Relaxed structures: BaSrBiCl

One point defect at a time was put into BaSrBiCl: Bi vacancy; H interstitial. The perfect cell has 32 atoms. Its lattice was held, and the atoms relaxed.

A neutral Bi vacancy in BaSrBiCl (P4/mmm), 32-atom cell, relaxed in PBEsol:
{"group": "I4/mmm", "cell": {"a": 13.199, "c": 13.446}, "sites": [["Ba", "4d", 0, 0.5, 0.25], ["Ba", "4e", 0, 0, 0.2531], ["Ba", "8f", 0.25, 0.25, 0.25], ["Bi", "2a", 0, 0, 0], ["Bi", "4c", 0, 0.5, 0], ["Bi", "8h", 0.2474, 0.2474, 0.5], ["Cl", "16n", 0, 0.2476, 0.2513], ["Sr", "8i", 0, 0.2506, 0], ["Sr", "8j", 0, 0.2509, 0.5]]}

A neutral H interstitial in BaSrBiCl (P4/mmm), 32-atom cell, relaxed in PBEsol:
{"group": "Fmm2", "cell": {"a": 18.667, "b": 18.667, "c": 13.446}, "sites": [["Ba", "8d", 0.1173, 0, 0.7744], ["Ba", "8d", 0.1256, 0, 0.2721], ["Ba", "16e", 0.1251, 0.2451, 0.2614], ["Bi", "8d", 0.1226, 0, 0.5224], ["Bi", "8d", 0.1343, 0, 0.0264], ["Bi", "16e", 0.1229, 0.2449, 0.0108], ["Cl", "8c", 0, 0.1225, 0.2783], ["Cl", "8c", 0, 0.1395, 0.7546], ["Cl", "16e", 0.2487, 0.1269, 0.7671], ["H", "4a", 0, 0, 0.8659], ["Sr", "8c", 0, 0.1134, 0.9899], ["Sr", "8c", 0, 0.1278, 0.5156], ["Sr", "16e", 0.2463, 0.1266, 0.518]]}
